Relaxed structures: Pnma GdAlO3(001) on I-42d CuGaS2(110)

2 cells of GdAlO3(001) on 2 of CuGaS2(110), with [010] along [1-10]; the film is strained by +1.4% and −0.9% in the plane and −0.2% along its normal. The learned potential PET-MAD placed the film on the substrate, for up to three pairs of terminations. DFT then relaxed up to 6 Å on each side of the interface, with the rest of the substrate held and the rest of the film rigid, and the same atoms of each slab alone.

The interface (28 Al, 24 Cu, 24 Ga, 28 Gd, 84 O and 48 S atoms), relaxed in r2SCAN+rVV10:
236
Lattice="4.3727 6.0972 0 -8.5019 6.0972 0 0 0 53.76" pbc="T T F"
S -3.189 2.337 6.876
S -5.254 8.434 6.876
S -7.486 5.406 7.2
S -1.048 5.406 7.2
Cu -1.369 3.237 7.729
Ga -5.573 6.471 7.721
Ga 0.864 6.471 7.721
Cu -3.434 9.334 7.729
Cu -6.149 8.968 8.897
Cu 0.289 8.968 8.897
S 0.088 2.283 9.108
S -4.242 5.25 9.075
S 2.195 5.25 9.075
Ga -2.126 6.092 9.073
Ga 4.312 6.092 9.073
S -1.976 8.38 9.108
S -3.174 2.287 10.942
Cu -5.294 6.093 10.937
Cu 1.143 6.093 10.937
S -5.239 8.384 10.942
Ga -1.013 3.061 10.952
S -7.455 5.346 10.959
S -1.018 5.346 10.959
Ga -3.078 9.158 10.952
Cu 0 0 12.828
S 0.029 2.285 12.83
Ga -4.251 3.049 12.828
Ga 2.186 3.049 12.828
S -4.22 5.337 12.826
S 2.218 5.337 12.826
Cu -2.065 6.097 12.828
S -2.035 8.382 12.83
S -3.187 2.288 14.706
Cu -1.032 3.049 14.704
S -1.003 5.334 14.702
Ga -5.283 6.097 14.704
Ga 1.154 6.097 14.704
S -5.252 8.385 14.706
Cu -3.097 9.146 14.704
S -3.067 11.431 14.702
Ga 0 0 16.58
S 0.031 2.288 16.578
Cu -4.251 3.049 16.58
Cu 2.186 3.049 16.58
S -4.221 5.334 16.581
S 2.216 5.334 16.581
Ga -2.065 6.097 16.58
S -2.033 8.385 16.578
Ga -1.032 3.049 18.455
S -7.438 5.337 18.457
S -1.001 5.337 18.457
Cu -5.283 6.097 18.455
Cu 1.154 6.097 18.455
S -5.254 8.382 18.454
S 1.183 8.382 18.454
Ga -3.097 9.146 18.455
Cu 0 0 20.331
S 0.029 2.285 20.333
Ga -4.251 3.049 20.331
Ga 2.186 3.049 20.331
S -4.22 5.337 20.329
S 2.218 5.337 20.329
Cu -2.065 6.097 20.331
S -2.035 8.382 20.333
S -3.187 2.288 22.209
Cu -1.032 3.049 22.207
S -1.003 5.334 22.205
Ga -5.283 6.097 22.207
Ga 1.154 6.097 22.207
S -5.252 8.385 22.209
Cu -3.097 9.146 22.207
S -3.067 11.431 22.205
S 0.036 2.292 24.081
Cu -4.253 3.056 24.074
Cu 2.181 3.064 24.07
S -4.231 5.331 24.09
S 2.208 5.339 24.085
Ga -2.074 6.085 24.082
Ga 4.366 6.098 24.081
S -2.022 8.377 24.058
Ga -1.034 3.053 25.949
S -5.237 8.345 25.912
S 1.196 8.35 25.928
Ga -3.092 9.157 25.909
S -1.025 5.339 25.972
Cu -5.293 6.061 25.988
Cu 1.139 6.057 25.981
S -3.083 11.438 25.964
Ga -4.138 3.166 27.75
Ga -6.291 9.131 27.743
S 0.011 2.276 27.843
Cu -2.151 6.099 27.833
Cu 4.29 6.07 27.839
S -1.999 8.413 27.778
S 2.14 5.308 27.861
S -4.306 5.395 27.918
O -3.297 2.527 29.332
O -5.525 8.394 29.324
O -1.176 5.239 29.482
O -7.428 5.484 29.48
Gd 0.751 6.315 30.119
Gd -3.398 9.39 30.099
Gd -1.201 3.166 30.401
Gd -5.491 6.206 30.395
O -1.088 7.692 30.439
O 3.246 4.566 30.541
Al -2.222 6.187 30.632
Al 4.215 6.16 30.636
Al 2.044 3.164 30.674
Al -0.054 9.236 30.674
O 0.76 1.758 30.801
O -3.487 4.768 30.859
O 2.694 6.968 31.342
O 0.803 4.33 31.373
O -3.465 7.374 31.356
O -1.558 10.029 31.386
O -1.347 5.758 32.143
O 0.681 8.527 32.117
O -5.622 8.739 32.138
O -3.569 11.648 32.166
O -1.258 3.193 32.692
O -5.493 6.219 32.719
Gd 2.921 4.814 32.993
Al 2.053 7.738 33.05
Gd -1.362 7.875 33
Al -0.143 4.7 33.059
Al -4.398 7.729 33.05
Al -2.206 10.804 33.067
Gd -3.158 4.551 33.182
Gd -7.407 7.595 33.183
O 1.035 6.161 33.405
O -3.248 9.227 33.392
O -0.939 0.966 34.137
O 0.944 3.601 34.147
O -5.193 4 34.137
O -3.293 6.656 34.143
O -3.016 2.52 34.61
O -1.192 5.067 34.614
O -7.263 5.561 34.632
O -5.441 8.115 34.615
O 3.191 4.618 35.273
O -1.06 7.667 35.273
Gd -1.019 3.02 35.615
Gd -5.27 6.068 35.615
Al 2 3.155 35.665
Al -2.251 6.204 35.665
Al 4.187 6.204 35.664
Gd 0.769 6.341 35.719
Al -0.064 9.253 35.664
Gd -3.482 9.389 35.719
O 0.809 1.694 36.059
O -3.442 4.742 36.059
O 2.742 6.861 36.741
O -1.509 9.909 36.741
O 0.937 4.281 36.762
O -3.314 7.33 36.762
O -1.189 5.805 37.171
O 0.617 8.386 37.191
O -5.44 8.854 37.171
O -3.634 11.435 37.191
O -1.316 3.217 37.874
O -5.567 6.265 37.874
Gd 2.895 4.816 38.215
Gd -1.356 7.865 38.215
Gd -3.143 4.544 38.317
Al -0.124 4.679 38.268
Gd -7.394 7.593 38.317
Al -4.375 7.728 38.268
Al 2.062 7.728 38.268
Al -2.189 10.777 38.268
O 1.066 6.143 38.66
O -3.184 9.191 38.66
O -0.866 0.974 39.342
O -5.117 4.022 39.342
O 0.939 3.555 39.363
O -3.312 6.604 39.363
O -2.991 2.497 39.793
O -1.186 5.079 39.772
O -7.243 5.546 39.793
O -5.437 8.127 39.772
O 3.191 4.618 40.475
O -1.06 7.667 40.475
Gd -1.019 3.02 40.818
Gd -5.27 6.068 40.818
Al 2 3.155 40.867
Al -2.251 6.204 40.867
Al 4.187 6.204 40.867
Gd 0.769 6.341 40.921
Al -0.064 9.253 40.867
Gd -3.482 9.389 40.921
O 0.809 1.694 41.261
O -3.442 4.742 41.261
O 0.945 4.322 41.916
O 2.738 6.831 41.909
O -3.306 7.37 41.916
O -1.513 9.879 41.909
O -1.17 5.829 42.376
O 0.631 8.348 42.384
O -5.421 8.878 42.376
O -3.62 11.397 42.384
O -1.318 3.225 43.029
O -5.569 6.274 43.029
Gd 2.908 4.811 43.378
Gd -1.343 7.86 43.378
Gd -3.124 4.518 43.527
Al -0.127 4.681 43.456
Gd -7.375 7.566 43.527
Al -4.378 7.73 43.456
Al 2.057 7.726 43.452
Al -2.194 10.775 43.452
O 1.077 6.122 43.882
O -3.174 9.171 43.882
O -0.878 0.944 44.397
O 0.978 3.537 44.4
O -5.129 3.993 44.397
O -3.273 6.585 44.4
O -3.03 2.497 45.016
O -1.181 5.08 45.012
O -7.281 5.545 45.016
O -5.432 8.128 45.012
O 3.263 4.555 45.839
O -0.988 7.604 45.839
Al -0.258 0.219 45.937
Al 1.87 3.187 45.937
Al -4.509 3.268 45.937
Al -2.381 6.235 45.937
Gd -1.022 3.017 46.146
Gd -5.274 6.065 46.146
Gd 0.921 6.239 46.103
Gd -3.33 9.288 46.103
O 0.896 1.637 46.349
O -3.354 4.686 46.349
O 0.733 4.228 46.928
O 2.764 7.061 46.927
O -3.518 7.277 46.928
O -1.487 10.11 46.927

The strained slab of Pnma GdAlO3(001) alone (28 Al, 28 Gd and 84 O atoms), relaxed in r2SCAN+rVV10:
140
Lattice="4.3727 6.0972 0 -8.5019 6.0972 0 0 0 30.72" pbc="T T F"
O -3.019 2.247 6.631
O -0.94 5.146 6.63
O -7.27 5.296 6.631
O -5.191 8.195 6.63
O 3.016 4.731 7.198
O -1.235 7.779 7.198
Gd -1.182 3.125 7.487
Gd -5.433 6.173 7.487
Gd 0.861 6.277 7.459
Gd -3.39 9.325 7.459
Al 2.166 3.113 7.622
Al 4.276 6.055 7.623
Al -2.085 6.161 7.622
Al 0.025 9.104 7.623
O 0.79 1.711 7.707
O -3.461 4.759 7.707
O 0.949 4.189 8.627
O 2.865 6.862 8.626
O -3.302 7.238 8.627
O -1.386 9.911 8.626
O -1.18 5.787 9.141
O 0.671 8.369 9.143
O -5.431 8.836 9.141
O -3.58 11.417 9.143
O -1.31 3.217 9.75
O -5.561 6.266 9.75
Gd 2.911 4.809 10.101
Gd -1.34 7.857 10.101
Gd 1.058 1.519 10.178
Gd -3.193 4.567 10.178
Al -0.118 4.667 10.158
Al -4.369 7.715 10.158
Al 2.073 7.72 10.161
Al -2.178 10.768 10.161
O 1.057 6.135 10.538
O -3.194 9.184 10.538
O -0.904 0.997 11.251
O 0.92 3.549 11.258
O -5.155 4.045 11.251
O -3.331 6.597 11.258
O -3.026 2.522 11.675
O -1.208 5.067 11.668
O -7.277 5.571 11.675
O -5.459 8.115 11.668
O 3.189 4.613 12.368
O -1.062 7.662 12.368
Gd -1.022 3.015 12.71
Gd -5.273 6.063 12.71
Al 1.998 3.15 12.76
Al -2.253 6.199 12.76
Al 4.184 6.199 12.759
Gd 0.766 6.336 12.813
Al -0.067 9.248 12.759
Gd -3.485 9.384 12.813
O 0.806 1.688 13.154
O -3.445 4.737 13.154
O 2.74 6.856 13.836
O -1.511 9.904 13.836
O 0.934 4.276 13.857
O -3.316 7.325 13.857
O -1.192 5.8 14.266
O 0.614 8.381 14.286
O -5.443 8.848 14.266
O -3.637 11.43 14.286
O -1.319 3.212 14.97
O -5.569 6.26 14.97
Gd 2.893 4.811 15.31
Gd -1.358 7.86 15.31
Gd -3.146 4.539 15.412
Al -0.127 4.674 15.363
Gd -7.396 7.588 15.412
Al -4.378 7.723 15.363
Al 2.059 7.723 15.363
Al -2.192 10.771 15.363
O 1.064 6.138 15.755
O -3.187 9.186 15.755
O -0.868 0.969 16.436
O -5.119 4.017 16.436
O 0.936 3.55 16.458
O -3.314 6.599 16.458
O -2.994 2.492 16.888
O -1.189 5.074 16.867
O -7.245 5.541 16.888
O -5.44 8.122 16.867
O 3.189 4.613 17.57
O -1.062 7.662 17.57
Gd -1.022 3.015 17.913
Gd -5.273 6.063 17.913
Al 1.998 3.15 17.962
Al -2.253 6.199 17.962
Al 4.184 6.199 17.962
Gd 0.766 6.336 18.016
Al -0.067 9.248 17.962
Gd -3.485 9.384 18.016
O 0.806 1.688 18.356
O -3.445 4.737 18.356
O 0.942 4.317 19.011
O 2.736 6.826 19.004
O -3.309 7.365 19.011
O -1.515 9.874 19.004
O -1.173 5.824 19.471
O 0.628 8.343 19.479
O -5.424 8.873 19.471
O -3.623 11.392 19.479
O -1.321 3.22 20.124
O -5.572 6.269 20.124
Gd 2.906 4.806 20.473
Al 2.054 7.721 20.547
Gd -1.345 7.855 20.473
Al -2.197 10.77 20.547
Gd -3.127 4.512 20.622
Al -0.13 4.676 20.551
Gd -7.378 7.561 20.622
Al -4.381 7.725 20.551
O 1.075 6.117 20.977
O -3.176 9.166 20.977
O -0.88 0.939 21.492
O 0.976 3.531 21.495
O -5.131 3.988 21.492
O -3.275 6.58 21.495
O -3.033 2.491 22.111
O -1.183 5.074 22.107
O -7.284 5.54 22.111
O -5.434 8.123 22.107
O 3.26 4.55 22.934
O -0.991 7.598 22.934
Al -0.261 0.214 23.032
Al 1.867 3.182 23.032
Al -4.511 3.262 23.032
Al -2.384 6.23 23.032
Gd -1.025 3.011 23.241
Gd -5.276 6.06 23.241
Gd 0.918 6.234 23.198
Gd -3.333 9.283 23.198
O 0.894 1.632 23.444
O -3.357 4.681 23.444
O 0.73 4.223 24.023
O 2.761 7.056 24.022
O -3.521 7.272 24.023
O -1.49 10.105 24.022

The interface (28 Al, 24 Cu, 24 Ga, 28 Gd, 84 O and 48 S atoms), relaxed in r2SCAN+rVV10:
236
Lattice="4.3727 6.0972 0 -8.5019 6.0972 0 0 0 53.76" pbc="T T F"
S -3.189 2.337 6.683
S -5.254 8.434 6.683
S -7.486 5.406 7.008
S -1.048 5.406 7.008
Cu -1.369 3.237 7.537
Ga -5.573 6.471 7.528
Ga 0.864 6.471 7.528
Cu -3.434 9.334 7.537
Cu -6.149 8.968 8.705
Cu 0.289 8.968 8.705
S 0.088 2.283 8.915
S -4.242 5.25 8.883
S 2.195 5.25 8.883
Ga -2.126 6.092 8.88
Ga 4.312 6.092 8.88
S -1.976 8.38 8.915
S -3.174 2.287 10.749
Cu -5.294 6.093 10.745
Cu 1.143 6.093 10.745
S -5.239 8.384 10.749
Ga -1.013 3.061 10.759
S -7.455 5.346 10.766
S -1.018 5.346 10.766
Ga -3.078 9.158 10.759
Cu 0 0 12.635
S 0.029 2.285 12.637
Ga -4.251 3.049 12.635
Ga 2.186 3.049 12.635
S -4.22 5.337 12.633
S 2.218 5.337 12.633
Cu -2.065 6.097 12.635
S -2.035 8.382 12.637
S -3.187 2.288 14.513
Cu -1.032 3.049 14.511
S -1.003 5.334 14.509
Ga -5.283 6.097 14.511
Ga 1.154 6.097 14.511
S -5.252 8.385 14.513
Cu -3.097 9.146 14.511
S -3.067 11.431 14.509
Ga 0 0 16.387
S 0.031 2.288 16.385
Cu -4.251 3.049 16.387
Cu 2.186 3.049 16.387
S -4.221 5.334 16.389
S 2.216 5.334 16.389
Ga -2.065 6.097 16.387
S -2.033 8.385 16.385
Ga -1.032 3.049 18.262
S -7.438 5.337 18.264
S -1.001 5.337 18.264
Cu -5.283 6.097 18.262
Cu 1.154 6.097 18.262
S -5.254 8.382 18.261
S 1.183 8.382 18.261
Ga -3.097 9.146 18.262
Cu 0 0 20.138
S 0.029 2.285 20.14
Ga -4.251 3.049 20.138
Ga 2.186 3.049 20.138
S -4.22 5.337 20.137
S 2.218 5.337 20.137
Cu -2.065 6.097 20.138
S -2.035 8.382 20.14
S -3.187 2.288 22.016
Cu -1.032 3.049 22.014
S -1.003 5.334 22.012
Ga -5.283 6.097 22.014
Ga 1.154 6.097 22.014
S -5.252 8.385 22.016
Cu -3.097 9.146 22.014
S -3.067 11.431 22.012
S 0.059 2.287 23.869
Cu -4.242 3.042 23.903
S -4.207 5.326 23.879
S 2.205 5.329 23.9
Ga -2.058 6.123 23.881
Ga 4.358 6.094 23.889
S -2.03 8.411 23.874
Cu -6.294 9.148 23.907
Ga -1.032 3.069 25.706
Cu -5.287 6.106 25.706
S 1.242 8.317 25.734
Ga -3.095 9.204 25.749
S -1.004 5.341 25.771
S -7.461 5.383 25.784
Cu 1.175 6.04 25.822
S -5.23 8.378 25.783
Cu -2.606 6.108 27.133
Ga -4.236 3.101 27.483
S -1.948 8.279 27.48
Cu -0.098 0.076 27.563
S -0.001 2.381 27.62
Ga 2.196 3.112 27.599
S -4.571 5.264 27.677
S 2.155 5.348 27.77
O -3.732 2.883 29.309
O -5.9 8.723 29.382
O -7.935 5.997 29.532
O -3.324 6.912 29.602
O 0.263 6.575 30.077
Gd 3.112 4.798 30.328
Gd -1.606 8.031 30.312
O -3.492 9.598 30.298
Gd 0.606 1.905 30.393
Gd -3.708 4.949 30.411
Al 1.468 7.904 30.457
Al -4.551 7.967 30.49
O -1.418 3.686 30.622
Al -6.89 5.061 30.635
Al -0.343 5.084 30.743
O -5.673 6.462 30.883
O 2.819 6.99 31.226
O 1.064 4.433 31.55
O -1.304 10.031 31.479
O -3.308 7.579 31.9
O 0.807 8.536 32.019
O -5.44 8.948 31.982
O -1.204 5.896 32.067
O -3.506 11.579 32.109
O 0.632 1.963 32.687
O -3.567 5.001 32.746
Al -0.436 0.461 33.143
Al -4.708 3.523 33.103
Al 1.725 3.533 33.069
Gd -1.689 3.642 33.106
Gd 0.835 6.493 33.116
Gd -3.423 9.484 33.058
Al -2.533 6.582 33.17
Gd -5.858 6.719 33.151
O 2.733 5.14 33.48
O -1.428 8.143 33.536
O -1.551 1.583 34.149
O 0.326 4.178 34.186
O -5.781 4.647 34.186
O -3.909 7.181 34.313
O -3.609 3.128 34.616
O -1.79 5.669 34.634
O -6.051 8.735 34.595
O -7.899 6.199 34.658
O 0.602 6.646 35.329
O -3.649 9.695 35.329
Al -2.588 2 35.721
Gd 0.438 2.145 35.672
Al -6.839 5.049 35.721
Al -0.402 5.048 35.721
Gd -3.812 5.194 35.672
Al -4.652 8.097 35.721
Gd 3.011 4.904 35.775
Gd -1.24 7.952 35.775
O -1.404 3.451 36.115
O -5.655 6.5 36.115
O 1.006 4.403 36.819
O 2.87 6.94 36.797
O -3.245 7.451 36.819
O -1.381 9.988 36.797
O -1.12 5.926 37.227
O 0.746 8.464 37.248
O -5.371 8.974 37.227
O -3.505 11.513 37.248
O 0.72 1.927 37.931
O -3.531 4.976 37.931
Al -0.463 0.476 38.325
Al -4.714 3.525 38.325
Al 1.724 3.525 38.324
Gd 0.885 6.429 38.271
Al -2.527 6.573 38.324
Gd -3.366 9.478 38.271
Gd -1.688 3.671 38.374
Gd -5.939 6.72 38.374
O 2.727 5.122 38.717
O -1.523 8.171 38.717
O -1.549 1.634 39.398
O 0.318 4.172 39.419
O -5.8 4.683 39.398
O -3.933 7.22 39.419
O -3.674 3.158 39.849
O -1.809 5.696 39.828
O -7.926 6.207 39.849
O -6.06 8.745 39.828
O 0.602 6.646 40.531
O -3.649 9.695 40.531
Al -2.588 2 40.923
Gd 0.438 2.145 40.874
Al -6.839 5.049 40.923
Al -0.402 5.048 40.924
Gd -3.812 5.194 40.874
Al -4.652 8.097 40.924
Gd 3.011 4.904 40.977
Gd -1.24 7.952 40.977
O -1.404 3.451 41.318
O -5.655 6.5 41.318
O 0.994 4.445 42.047
O 2.837 6.913 41.976
O -3.257 7.494 42.047
O -1.415 9.962 41.976
O -1.106 5.993 42.372
O -5.357 9.042 42.372
O 0.748 8.472 42.48
O -3.503 11.521 42.48
O 0.668 1.933 43.054
O -3.583 4.981 43.054
Al -0.45 0.477 43.508
Al -4.701 3.525 43.508
Al 1.72 3.516 43.502
Gd 0.876 6.438 43.5
Al -2.531 6.564 43.502
Gd -3.375 9.486 43.5
Gd -1.632 3.634 43.555
Gd -5.883 6.683 43.555
O 2.772 5.097 43.95
O -1.479 8.146 43.95
O -1.569 1.589 44.498
O -5.82 4.638 44.498
O 0.415 4.165 44.745
O -3.836 7.214 44.745
O -1.83 5.492 44.757
O -6.081 8.54 44.757
O -3.623 3.125 45.212
O -7.874 6.173 45.212
O 0.611 6.602 45.917
O -3.64 9.651 45.917
Al -2.358 2.014 46.074
Al -6.609 5.062 46.074
Al -0.697 5.21 46.084
Al -4.948 8.259 46.084
Gd 0.577 2.216 46.242
Gd 2.973 5.134 46.182
Gd -3.674 5.264 46.242
Gd -1.278 8.183 46.182
O -1.321 3.54 46.535
O -5.572 6.589 46.535
O -1.27 0.987 47.079
O -5.521 4.035 47.079
O -1.855 6.266 47.12
O -6.106 9.314 47.12

The strained slab of Pnma GdAlO3(001) alone (28 Al, 28 Gd and 84 O atoms), relaxed in r2SCAN+rVV10:
140
Lattice="4.3727 6.0972 0 -8.5019 6.0972 0 0 0 32" pbc="T T F"
O -3.388 6.955 7.132
O -3.974 3.052 7.282
O -8.071 6.058 7.319
O -6.041 8.891 7.304
O 0.295 6.548 7.707
O -3.467 9.608 7.949
Gd -1.646 8.091 7.985
Gd 0.571 1.971 8.118
Al -4.615 8.006 8.101
Gd 3.09 4.78 8.185
Gd -3.745 5.038 8.222
Al 1.36 7.988 8.227
O -1.313 3.671 8.253
Al -6.966 5.107 8.384
Al -0.324 5.113 8.492
O -5.679 6.443 8.564
O 2.704 7.029 9.016
O -1.392 10.05 9.309
O 1.051 4.493 9.379
O -3.314 7.527 9.554
O -1.215 5.918 9.773
O -5.384 8.987 9.821
O 0.787 8.54 9.851
O -3.574 11.548 9.867
O 0.659 1.952 10.406
O -3.561 5.003 10.498
Gd -3.389 9.456 10.81
Al -0.437 0.47 10.913
Al -4.725 3.526 10.874
Al 1.737 3.545 10.859
Gd -1.687 3.636 10.874
Gd 0.848 6.499 10.874
Al -2.531 6.591 10.901
Gd -5.847 6.734 10.887
O 2.721 5.167 11.278
O -1.45 8.137 11.301
O -1.531 1.606 11.921
O 0.32 4.16 11.96
O -5.763 4.666 11.963
O -3.911 7.198 12.043
O -3.613 3.139 12.393
O -1.784 5.666 12.371
O -7.883 6.212 12.409
O -6.059 8.734 12.375
O 0.608 6.652 13.093
O -3.642 9.701 13.093
Gd 0.445 2.152 13.436
Gd -3.806 5.2 13.436
Al -2.581 2.007 13.485
Gd 3.017 4.91 13.539
Al -6.832 5.055 13.485
Al -0.395 5.055 13.486
Gd -1.234 7.959 13.539
Al -4.646 8.104 13.486
O -1.398 3.458 13.88
O -5.649 6.506 13.88
O 1.012 4.409 14.583
O 2.877 6.946 14.561
O -3.239 7.458 14.583
O -1.374 9.995 14.561
O -1.113 5.932 14.992
O 0.752 8.471 15.012
O -5.364 8.981 14.992
O -3.499 11.52 15.012
O 0.727 1.934 15.695
O -3.524 4.982 15.695
Gd 0.891 6.435 16.035
Gd -3.36 9.484 16.035
Al -0.457 0.482 16.089
Al -4.707 3.531 16.089
Al 1.73 3.531 16.088
Gd -1.681 3.678 16.138
Al -2.521 6.58 16.088
Gd -5.932 6.726 16.138
O 2.734 5.129 16.481
O -1.517 8.177 16.481
O -1.542 1.641 17.162
O 0.324 4.178 17.184
O -5.793 4.689 17.162
O -3.927 7.227 17.184
O -3.668 3.165 17.614
O -1.802 5.702 17.593
O -7.919 6.213 17.614
O -6.053 8.751 17.593
O 0.608 6.652 18.295
O -3.642 9.701 18.295
Gd 0.445 2.152 18.638
Gd -3.806 5.2 18.638
Al -2.581 2.007 18.687
Gd 3.017 4.91 18.741
Al -6.832 5.055 18.687
Al -0.395 5.055 18.688
Gd -1.234 7.959 18.741
Al -4.646 8.104 18.688
O -1.398 3.458 19.082
O -5.649 6.506 19.082
O 2.843 6.92 19.74
O -1.408 9.969 19.74
O 1.001 4.452 19.811
O -3.25 7.5 19.811
O -1.1 6 20.137
O -5.351 9.048 20.137
O 0.754 8.478 20.245
O -3.497 11.527 20.245
O 0.674 1.939 20.818
O -3.577 4.988 20.818
Al -0.444 0.483 21.272
Al -4.695 3.532 21.272
Al 1.726 3.522 21.267
Gd -1.625 3.64 21.319
Gd 0.883 6.444 21.265
Al -2.525 6.571 21.267
Gd -5.876 6.689 21.319
Gd -3.368 9.493 21.265
O 2.778 5.104 21.714
O -1.473 8.152 21.714
O -1.562 1.595 22.263
O -5.813 4.644 22.263
O 0.421 4.172 22.51
O -1.824 5.498 22.521
O -3.83 7.22 22.51
O -6.075 8.547 22.521
O -3.617 3.131 22.977
O -7.868 6.18 22.977
O 0.617 6.608 23.682
O -3.634 9.657 23.682
Al -2.351 2.02 23.838
Al -6.602 5.069 23.838
Al -0.691 5.216 23.848
Al -4.942 8.265 23.848
Gd 2.979 5.141 23.946
Gd -1.272 8.189 23.946
Gd 0.584 2.222 24.006
Gd -3.667 5.271 24.006
O -1.315 3.547 24.299
O -5.566 6.595 24.299
O -1.264 0.993 24.843
O -5.515 4.042 24.843
O -1.849 6.272 24.885
O -6.1 9.321 24.885
